Relaxed structures from a DFT study of Sn on Ge's site at the Lomer edge dislocation in Ge (Fd-3m)

They can include metastable forms and reference structures, such as a clean host or a free molecule. Learned potentials proposed many of the starting structures, and made any amorphous part.

The defect in the dipole's cell (Ge559Sn, charge -2), relaxed in r2SCAN:
560
Lattice="19.962 -20.1924 -2.0262 19.9653 20.1924 1.9898 0 0 16.0607" pbc="T T T"
Ge 20.059 -18.036 -0.017
Ge 22.161 -16.588 -0.02
Ge 18.185 -16.543 -0.013
Ge 20.499 -12.269 -0.017
Ge 24.512 -12.273 -0.022
Ge 16.59 -12.212 -0.014
Ge 12.659 -12.087 -0.011
Ge 10.644 -10.764 -0.01
Ge 14.664 -10.765 -0.013
Ge 18.565 -10.794 -0.015
Ge 22.51 -10.823 -0.019
Ge 26.578 -10.849 -0.024
Ge 8.648 -6.771 -0.008
Ge 12.647 -6.769 -0.011
Ge 16.527 -6.606 -0.013
Ge 20.404 -6.497 -0.017
Ge 24.435 -6.458 -0.022
Ge 28.548 -6.33 -0.009
Ge 32.666 -6.329 -0.014
Ge 10.646 -5.474 -0.01
Ge 6.782 -5.263 -0.008
Ge 14.513 -5.262 -0.012
Ge 18.368 -5.059 -0.015
Ge 22.345 -5.037 -0.019
Ge 26.401 -4.956 -0.021
Ge 34.816 -4.955 -0.032
Ge 9.403 -1.308 -0.009
Ge 11.896 -1.307 -0.01
Ge 5.637 -0.822 -0.004
Ge 15.661 -0.822 -0.014
Ge 1.612 -0.747 -0.001
Ge 19.682 -0.75 -0.017
Ge 23.705 -0.696 -0.017
Ge 37.508 -0.692 -0.035
Ge 27.78 -0.527 -0.006
Ge 33.432 -0.525 -0.011
Ge 30.607 -4.838 0.057
Ge 19.688 -19.442 1.989
Ge 22.345 -15.156 1.988
Ge 18.367 -15.127 1.994
Ge 20.404 -13.695 1.991
Ge 24.435 -13.738 1.985
Ge 16.522 -13.584 1.994
Ge 10.646 -9.426 1.998
Ge 14.666 -9.423 1.995
Ge 18.566 -9.399 1.993
Ge 22.51 -9.371 1.989
Ge 26.572 -9.357 1.989
Ge 30.609 -9.341 1.982
Ge 8.631 -8.103 1.999
Ge 12.66 -8.102 1.996
Ge 16.592 -7.978 1.994
Ge 20.499 -7.924 1.991
Ge 24.512 -7.922 1.987
Ge 28.579 -7.841 1.991
Ge 10.649 -4.171 1.998
Ge 6.87 -3.9 2
Ge 14.43 -3.899 1.996
Ge 18.185 -3.643 1.992
Ge 22.159 -3.607 1.988
Ge 26.257 -3.499 1.986
Ge 34.958 -3.495 1.976
Ge 30.606 -3.247 2.004
Ge 8.875 -2.597 1.998
Ge 12.423 -2.598 1.997
Ge 5.188 -2.219 2.002
Ge 16.112 -2.217 1.994
Ge 20.06 -2.152 1.99
Ge 24.067 -2.11 1.989
Ge 37.151 -2.109 1.971
Ge 28.224 -1.969 1.982
Ge 32.988 -1.97 1.976
Ge 8.279 1.971 2.002
Ge 13.019 1.971 1.995
Ge 4.113 2.112 2.008
Ge 17.18 2.113 1.989
Ge 21.188 2.156 1.989
Ge 25.132 2.229 1.991
Ge 36.08 2.231 1.983
Ge 28.834 2.602 1.98
Ge 32.38 2.6 1.979
Ge 10.649 3.242 1.999
Ge 6.307 3.497 2.003
Ge 14.988 3.5 1.993
Ge 19.089 3.609 1.99
Ge 23.061 3.649 1.989
Ge 26.825 3.901 1.982
Ge 34.386 3.902 1.978
Ge 30.607 4.175 1.981
Ge 8.626 7.824 2.001
Ge 12.668 7.825 1.996
Ge 16.743 7.922 1.991
Ge 20.755 7.925 1.987
Ge 24.663 7.98 1.984
Ge 28.595 8.104 1.982
Ge 10.647 9.335 1.999
Ge 14.677 9.346 1.995
Ge 18.744 9.373 1.989
Ge 22.689 9.399 1.985
Ge 26.589 9.425 1.983
Ge 24.735 13.586 1.984
Ge 16.823 13.738 1.993
Ge 20.856 13.698 1.988
Ge 22.894 15.133 1.986
Ge 18.915 15.158 1.989
Ge 20.057 -18.036 3.997
Ge 22.159 -16.589 3.994
Ge 18.18 -16.547 3.999
Ge 20.499 -12.268 3.998
Ge 24.509 -12.277 3.996
Ge 16.59 -12.212 4.002
Ge 12.659 -12.086 4.004
Ge 26.575 -10.854 3.994
Ge 10.644 -10.764 4.005
Ge 14.665 -10.765 4.002
Ge 18.564 -10.794 4
Ge 22.51 -10.823 3.996
Ge 8.648 -6.771 4.007
Ge 12.647 -6.769 4.004
Ge 16.527 -6.606 4.002
Ge 20.406 -6.496 3.998
Ge 24.435 -6.459 3.994
Ge 28.558 -6.314 3.991
Ge 32.657 -6.312 3.985
Ge 10.646 -5.474 4.005
Ge 6.782 -5.263 4.008
Ge 14.514 -5.262 4.003
Ge 18.369 -5.059 4
Ge 22.347 -5.038 3.996
Ge 26.403 -4.959 3.993
Ge 34.813 -4.958 3.982
Ge 30.607 -4.776 4.001
Ge 9.402 -1.308 4.006
Ge 11.897 -1.307 4.005
Ge 5.635 -0.822 4.01
Ge 15.663 -0.822 4.001
Ge 19.686 -0.751 3.997
Ge 1.607 -0.748 4.014
Ge 23.714 -0.698 3.996
Ge 37.499 -0.694 3.979
Ge 27.818 -0.555 3.99
Ge 33.394 -0.554 3.984
Ge 7.865 0.556 4.009
Ge 13.434 0.558 4.003
Ge 3.76 0.697 4.014
Ge 17.536 0.7 3.997
Ge 21.563 0.753 3.996
Ge 25.587 0.826 3.993
Ge 35.625 0.826 3.983
Ge 29.358 1.308 3.987
Ge 31.853 1.309 3.986
Ge 10.648 4.776 4.006
Ge 6.444 4.958 4.012
Ge 14.85 4.959 4
Ge 18.906 5.039 3.997
Ge 22.883 5.065 3.995
Ge 26.742 5.265 3.99
Ge 34.473 5.266 3.985
Ge 30.609 5.477 3.989
Ge 8.6 6.31 4.009
Ge 12.695 6.312 4.004
Ge 16.818 6.458 4
Ge 20.846 6.499 3.996
Ge 24.728 6.607 3.991
Ge 28.608 6.772 3.99
Ge 32.608 6.774 3.986
Ge 14.684 10.838 4.008
Ge 18.748 10.824 3.997
Ge 22.692 10.795 3.993
Ge 26.591 10.767 3.991
Ge 24.666 12.213 3.991
Ge 16.745 12.272 4
Ge 20.759 12.271 3.995
Ge 12.677 12.352 4.012
Ge 19.101 16.59 3.998
Ge 23.08 16.551 3.994
Ge 21.203 18.039 3.996
Ge 19.688 -19.442 6.004
Ge 22.343 -15.158 6.003
Ge 18.366 -15.128 6.005
Ge 20.404 -13.695 6.004
Ge 24.432 -13.742 6.001
Ge 16.521 -13.584 6.009
Ge 10.646 -9.426 6.013
Ge 14.666 -9.423 6.01
Ge 18.566 -9.398 6.008
Ge 22.51 -9.371 6.004
Ge 26.577 -9.35 5.998
Ge 30.608 -9.338 5.995
Ge 8.631 -8.103 6.015
Ge 12.66 -8.102 6.011
Ge 16.593 -7.978 6.009
Ge 20.499 -7.923 6.006
Ge 24.512 -7.922 6.002
Ge 28.586 -7.828 5.997
Ge 10.649 -4.171 6.013
Ge 6.87 -3.9 6.015
Ge 14.43 -3.899 6.011
Ge 18.186 -3.642 6.007
Ge 22.161 -3.607 6.003
Ge 26.264 -3.499 6
Ge 34.951 -3.496 5.99
Ge 30.607 -3.241 5.994
Ge 8.875 -2.597 6.014
Ge 12.423 -2.598 6.012
Ge 5.187 -2.219 6.017
Ge 16.113 -2.217 6.009
Ge 20.062 -2.153 6.005
Ge 24.071 -2.111 6.004
Ge 37.146 -2.111 5.986
Ge 28.233 -1.97 5.998
Ge 32.979 -1.97 5.991
Ge 8.279 1.971 6.016
Ge 13.02 1.97 6.01
Ge 4.112 2.112 6.022
Ge 17.181 2.112 6.003
Ge 21.191 2.155 6.002
Ge 25.139 2.221 5.999
Ge 36.071 2.223 5.99
Ge 28.832 2.599 5.996
Ge 32.381 2.598 5.994
Ge 10.649 3.241 6.013
Ge 6.306 3.496 6.018
Ge 14.989 3.499 6.008
Ge 19.091 3.607 6.004
Ge 23.066 3.646 6.001
Ge 26.825 3.9 5.997
Ge 34.385 3.902 5.993
Ge 30.607 4.172 5.995
Ge 8.626 7.822 6.017
Ge 12.668 7.823 6.012
Ge 16.745 7.918 6.009
Ge 20.755 7.926 6.002
Ge 24.663 7.98 5.999
Ge 28.595 8.104 5.997
Ge 10.647 9.333 6.015
Ge 14.681 9.34 6.014
Ge 18.745 9.372 6.004
Ge 22.689 9.399 6
Ge 26.589 9.426 5.998
Ge 24.734 13.586 5.999
Ge 16.822 13.738 6.008
Ge 20.855 13.698 6.003
Ge 22.893 15.133 6.001
Ge 18.913 15.157 6.005
Ge 20.059 -18.036 8.012
Ge 22.161 -16.589 8.01
Ge 18.185 -16.543 8.011
Ge 20.498 -12.269 8.013
Ge 24.509 -12.277 8.007
Ge 16.59 -12.212 8.016
Ge 12.659 -12.087 8.019
Ge 26.575 -10.854 8.002
Ge 10.644 -10.764 8.02
Ge 14.664 -10.765 8.017
Ge 18.564 -10.794 8.015
Ge 22.509 -10.823 8.011
Ge 8.648 -6.771 8.022
Ge 12.647 -6.769 8.019
Ge 16.527 -6.606 8.017
Ge 20.406 -6.496 8.013
Ge 24.435 -6.459 8.008
Ge 28.558 -6.313 8.003
Ge 32.657 -6.312 7.999
Ge 10.646 -5.474 8.021
Ge 6.782 -5.263 8.023
Ge 14.513 -5.262 8.018
Ge 18.369 -5.059 8.015
Ge 22.347 -5.038 8.011
Ge 26.403 -4.959 8.007
Ge 34.813 -4.958 7.996
Ge 30.607 -4.776 7.988
Ge 9.402 -1.308 8.021
Ge 11.897 -1.307 8.02
Ge 5.635 -0.823 8.025
Ge 15.663 -0.822 8.016
Ge 19.687 -0.751 8.012
Ge 1.607 -0.748 8.029
Ge 23.715 -0.698 8.011
Ge 37.499 -0.694 7.993
Ge 27.818 -0.555 8.005
Ge 33.394 -0.554 7.999
Ge 7.865 0.556 8.024
Ge 13.434 0.558 8.018
Ge 3.76 0.697 8.029
Ge 17.536 0.701 8.011
Ge 21.564 0.753 8.01
Ge 25.587 0.826 8.006
Ge 35.625 0.826 7.996
Ge 29.358 1.308 8.004
Ge 31.853 1.309 8.002
Ge 10.648 4.774 8.021
Ge 6.444 4.956 8.027
Ge 14.85 4.957 8.015
Ge 18.908 5.037 8.012
Ge 22.883 5.064 8.006
Ge 26.742 5.264 8.005
Ge 34.473 5.265 8
Ge 30.609 5.477 8.001
Ge 8.6 6.308 8.024
Ge 12.695 6.309 8.018
Ge 16.821 6.454 8.015
Ge 20.847 6.499 8.009
Ge 24.728 6.607 8.006
Ge 28.608 6.771 8.004
Ge 32.608 6.774 8
Ge 14.679 10.846 8.017
Ge 18.747 10.824 8.012
Ge 22.691 10.795 8.008
Ge 26.591 10.767 8.006
Ge 24.665 12.214 8.007
Ge 16.745 12.273 8.015
Ge 20.758 12.271 8.01
Ge 12.669 12.366 8.018
Ge 19.098 16.59 8.013
Ge 23.079 16.55 8.009
Ge 21.201 18.038 8.011
Ge 19.693 -19.441 10.02
Ge 22.345 -15.156 10.018
Ge 18.366 -15.129 10.022
Ge 20.404 -13.696 10.02
Ge 24.435 -13.738 10.016
Ge 16.522 -13.584 10.024
Ge 10.646 -9.426 10.028
Ge 14.666 -9.424 10.025
Ge 18.566 -9.399 10.023
Ge 22.51 -9.372 10.019
Ge 26.572 -9.357 10.008
Ge 30.609 -9.341 10.008
Ge 8.631 -8.103 10.03
Ge 12.66 -8.102 10.026
Ge 16.592 -7.979 10.024
Ge 20.498 -7.924 10.021
Ge 24.511 -7.923 10.016
Ge 28.579 -7.841 10.003
Ge 10.649 -4.171 10.028
Ge 6.87 -3.9 10.03
Ge 14.43 -3.899 10.026
Ge 18.184 -3.642 10.022
Ge 22.158 -3.607 10.018
Ge 26.257 -3.499 10.013
Ge 34.958 -3.496 10.003
Ge 30.606 -3.247 9.985
Ge 8.875 -2.597 10.029
Ge 12.423 -2.598 10.027
Ge 5.188 -2.219 10.033
Ge 16.112 -2.217 10.024
Ge 20.06 -2.152 10.02
Ge 24.067 -2.11 10.019
Ge 37.151 -2.109 10
Ge 28.224 -1.969 10.013
Ge 32.988 -1.969 10.007
Ge 8.279 1.971 10.032
Ge 13.02 1.97 10.025
Ge 4.113 2.112 10.037
Ge 17.18 2.112 10.019
Ge 21.188 2.156 10.017
Ge 25.132 2.229 10.007
Ge 36.08 2.231 9.998
Ge 28.834 2.601 10.011
Ge 32.38 2.6 10.009
Ge 10.649 3.241 10.029
Ge 6.307 3.496 10.034
Ge 14.988 3.499 10.024
Ge 19.09 3.608 10.02
Ge 23.061 3.649 10.013
Ge 26.825 3.901 10.012
Ge 34.386 3.902 10.008
Ge 30.607 4.175 10.009
Ge 8.626 7.823 10.03
Ge 12.668 7.823 10.025
Ge 16.745 7.918 10.019
Ge 20.755 7.925 10.017
Ge 24.663 7.98 10.014
Ge 28.596 8.104 10.012
Ge 10.647 9.333 10.027
Ge 14.681 9.34 10.021
Ge 18.745 9.372 10.019
Ge 22.689 9.399 10.015
Ge 26.589 9.425 10.013
Ge 24.734 13.586 10.014
Ge 16.823 13.737 10.022
Ge 20.855 13.698 10.018
Ge 22.893 15.133 10.016
Ge 18.913 15.157 10.02
Ge 30.608 -4.838 11.932
Ge 20.059 -18.035 12.028
Ge 22.161 -16.588 12.025
Ge 18.183 -16.545 12.029
Ge 20.498 -12.269 12.029
Ge 24.511 -12.274 12.024
Ge 16.59 -12.212 12.032
Ge 12.659 -12.087 12.034
Ge 10.644 -10.764 12.036
Ge 14.665 -10.765 12.032
Ge 18.565 -10.794 12.03
Ge 22.51 -10.823 12.026
Ge 26.578 -10.849 12.021
Ge 8.648 -6.771 12.037
Ge 12.647 -6.769 12.034
Ge 16.527 -6.606 12.032
Ge 20.405 -6.497 12.028
Ge 24.435 -6.458 12.023
Ge 28.549 -6.33 12.003
Ge 32.667 -6.329 11.998
Ge 10.646 -5.474 12.036
Ge 6.782 -5.263 12.038
Ge 14.513 -5.262 12.033
Ge 18.368 -5.059 12.03
Ge 22.345 -5.037 12.026
Ge 26.401 -4.956 12.021
Ge 34.816 -4.955 12.01
Ge 9.403 -1.308 12.037
Ge 11.896 -1.307 12.035
Ge 5.637 -0.822 12.041
Ge 15.661 -0.822 12.031
Ge 19.682 -0.75 12.027
Ge 1.611 -0.747 12.044
Ge 23.705 -0.696 12.025
Ge 37.508 -0.692 12.007
Ge 27.78 -0.528 12.001
Ge 33.432 -0.525 11.994
Ge 7.866 0.556 12.039
Ge 13.433 0.558 12.033
Ge 3.763 0.697 12.045
Ge 17.533 0.701 12.027
Ge 21.558 0.754 12.025
Ge 25.567 0.84 12.013
Ge 35.645 0.841 12.003
Ge 29.356 1.307 12.018
Ge 31.856 1.308 12.017
Ge 10.648 4.776 12.036
Ge 6.444 4.958 12.042
Ge 14.849 4.959 12.03
Ge 18.905 5.039 12.027
Ge 22.883 5.063 12.023
Ge 26.741 5.264 12.02
Ge 34.474 5.265 12.015
Ge 30.609 5.476 12.017
Ge 8.6 6.31 12.039
Ge 12.695 6.311 12.034
Ge 16.818 6.458 12.03
Ge 20.846 6.499 12.025
Ge 24.727 6.607 12.021
Ge 28.608 6.771 12.019
Ge 32.608 6.773 12.016
Ge 14.684 10.838 12.026
Ge 18.748 10.823 12.027
Ge 22.692 10.795 12.023
Ge 26.591 10.766 12.021
Ge 24.666 12.213 12.021
Ge 16.745 12.272 12.029
Ge 20.759 12.271 12.024
Ge 12.677 12.351 12.025
Ge 19.101 16.59 12.028
Ge 23.08 16.551 12.024
Ge 21.203 18.039 12.026
Ge 19.693 -19.441 14.035
Ge 22.345 -15.156 14.034
Ge 18.366 -15.129 14.038
Ge 20.404 -13.696 14.036
Ge 24.435 -13.738 14.031
Ge 16.522 -13.584 14.04
Ge 10.646 -9.426 14.043
Ge 14.666 -9.423 14.04
Ge 18.566 -9.398 14.038
Ge 22.51 -9.371 14.034
Ge 26.579 -9.347 14.029
Ge 30.608 -9.339 14.025
Ge 8.631 -8.103 14.045
Ge 12.66 -8.102 14.041
Ge 16.592 -7.978 14.039
Ge 20.499 -7.923 14.037
Ge 24.512 -7.921 14.032
Ge 28.589 -7.827 14.027
Ge 10.649 -4.171 14.043
Ge 6.872 -3.901 14.045
Ge 14.429 -3.899 14.041
Ge 18.18 -3.643 14.037
Ge 22.145 -3.608 14.033
Ge 26.228 -3.496 14.03
Ge 34.987 -3.493 14.02
Sn 30.607 -3.18 14.025
Ge 8.876 -2.597 14.044
Ge 12.422 -2.598 14.043
Ge 5.191 -2.219 14.048
Ge 16.11 -2.217 14.039
Ge 20.052 -2.152 14.036
Ge 24.047 -2.109 14.034
Ge 37.169 -2.11 14.016
Ge 28.123 -1.902 14.028
Ge 33.092 -1.9 14.021
Ge 8.279 1.971 14.047
Ge 13.019 1.971 14.041
Ge 17.179 2.113 14.034
Ge 21.187 2.157 14.033
Ge 25.133 2.227 14.03
Ge 36.077 2.229 14.021
Ge 28.833 2.6 14.026
Ge 32.38 2.599 14.025
Ge 10.649 3.242 14.044
Ge 6.307 3.497 14.049
Ge 14.988 3.5 14.038
Ge 19.089 3.609 14.035
Ge 23.063 3.648 14.031
Ge 26.825 3.9 14.027
Ge 34.386 3.902 14.023
Ge 30.607 4.173 14.025
Ge 8.626 7.824 14.046
Ge 12.668 7.825 14.041
Ge 16.743 7.921 14.037
Ge 20.755 7.925 14.032
Ge 24.662 7.98 14.029
Ge 28.595 8.104 14.027
Ge 10.647 9.335 14.043
Ge 14.677 9.346 14.04
Ge 18.744 9.372 14.035
Ge 22.689 9.399 14.031
Ge 26.589 9.425 14.029
Ge 24.735 13.585 14.029
Ge 16.823 13.738 14.038
Ge 20.856 13.698 14.033
Ge 22.894 15.133 14.031
Ge 18.915 15.158 14.035
Ge 4.113 2.113 14.053
Ge 13.433 0.558 16.049
Ge 17.533 0.701 16.042
Ge 21.558 0.754 16.041
Ge 25.567 0.84 16.047
Ge 35.645 0.841 16.038
Ge 29.355 1.307 16.034
Ge 31.856 1.308 16.032
Ge 14.849 4.959 16.046
Ge 18.906 5.039 16.042
Ge 22.883 5.063 16.039
Ge 26.742 5.264 16.035
Ge 34.474 5.265 16.031
Ge 30.609 5.476 16.033
Ge 12.695 6.311 16.049
Ge 16.818 6.458 16.045
Ge 20.846 6.499 16.041
Ge 24.727 6.607 16.037
Ge 28.608 6.771 16.035
Ge 32.608 6.773 16.031
Ge 14.677 10.848 16.048
Ge 18.747 10.824 16.042
Ge 22.691 10.795 16.038
Ge 26.591 10.767 16.036
Ge 24.665 12.213 16.037
Ge 16.744 12.274 16.045
Ge 20.758 12.271 16.04
Ge 12.666 12.367 16.049
Ge 19.115 16.591 16.043
Ge 23.086 16.55 16.039
Ge 21.212 18.039 16.041
Ge 7.866 0.557 16.054
Ge 3.763 0.697 16.06
Ge 10.648 4.776 16.052
Ge 6.444 4.958 16.057
Ge 8.6 6.31 16.054
